Relaxed crystal structures

Dy2Mo3Si4 (P21/c), relaxed in r2SCAN:
{"group": "P2_1/c", "cell": {"a": 6.839, "b": 6.901, "c": 6.726, "beta": 108.88}, "sites": [["Dy", "4e", 0.3089, 0.1698, 0.4376], ["Mo", "2a", 0, 0, 0], ["Mo", "4e", 0.2499, 0.6627, 0.2513], ["Si", "4e", 0.0052, 0.6312, 0.8725], ["Si", "4e", 0.4099, 0.5451, 0.6313]]}

Mo2CrB2 (P4/mbm), relaxed in r2SCAN:
{"group": "P4/mbm", "cell": {"a": 5.829, "c": 3.113}, "sites": [["Cr", "2a", 0, 0, 0], ["Mo", "4h", 0.1775, 0.6775, 0.5], ["B", "4g", 0.3866, 0.8866, 0]]}

Hf2MoMn3 (P63/mmc), relaxed in r2SCAN:
{"group": "P6_3/mmc", "cell": {"a": 5.105, "c": 8.561}, "sites": [["Hf", "4f", "1/3", "2/3", 0.0659], ["Mo", "2a", 0, 0, 0], ["Mn", "6h", 0.8293, 0.6586, 0.25]]}

ZrMoMn (Imma), no spin, relaxed in r2SCAN:
{"group": "Imma", "cell": {"a": 5.289, "b": 5.294, "c": 6.931}, "sites": [["Zr", "4e", 0, 0.25, 0.3671], ["Mn", "4a", 0, 0, 0], ["Mo", "4d", 0.25, 0.25, 0.75]]}

Zr4Mo3Mn5 (P-6m2), relaxed in r2SCAN:
{"group": "P-6m2", "cell": {"a": 5.253, "c": 8.664}, "sites": [["Zr", "2h", "1/3", "2/3", 0.185], ["Zr", "2i", "2/3", "1/3", 0.3141], ["Mn", "3j", 0.8278, 0.1722, 0], ["Mn", "2g", 0, 0, 0.2366], ["Mo", "3k", 0.1687, 0.8313, 0.5]]}

Hf4Mo3Mn5 (P-6m2), relaxed in r2SCAN:
{"group": "P-6m2", "cell": {"a": 5.21, "c": 8.552}, "sites": [["Hf", "2h", "1/3", "2/3", 0.1842], ["Hf", "2i", "2/3", "1/3", 0.3131], ["Mn", "3j", 0.8276, 0.1724, 0], ["Mn", "2g", 0, 0, 0.2355], ["Mo", "3k", 0.1688, 0.8312, 0.5]]}

Hf4Mo3Mn5 (P-6m2), relaxed in PBEsol:
{"group": "P-6m2", "cell": {"a": 5.076, "c": 8.135}, "sites": [["Hf", "2h", "1/3", "2/3", 0.1776], ["Hf", "2i", "2/3", "1/3", 0.296], ["Mn", "3j", 0.8292, 0.1708, 0], ["Mn", "2g", 0, 0, 0.2193], ["Mo", "3k", 0.1664, 0.8336, 0.5]]}

Hf2Zr2Mo3Mn5 (P-6m2), relaxed in r2SCAN:
{"group": "P-6m2", "cell": {"a": 5.234, "c": 8.607}, "sites": [["Zr", "2h", "1/3", "2/3", 0.1858], ["Hf", "2i", "2/3", "1/3", 0.3149], ["Mn", "3j", 0.8275, 0.1725, 0], ["Mn", "2g", 0, 0, 0.2364], ["Mo", "3k", 0.1686, 0.8314, 0.5]]}

Hf2Zr2Mo3Mn5 (R-3m), relaxed in r2SCAN:
{"group": "R-3m", "cell": {"a": 5.228, "c": 25.802}, "sites": [["Zr", "6c", 0, 0, 0.0616], ["Hf", "6c", 0, 0, 0.4372], ["Mn", "9e", 0.5, 0, 0], ["Mn", "6c", 0, 0, 0.2531], ["Mo", "9d", 0.5, 0, 0.5]]}
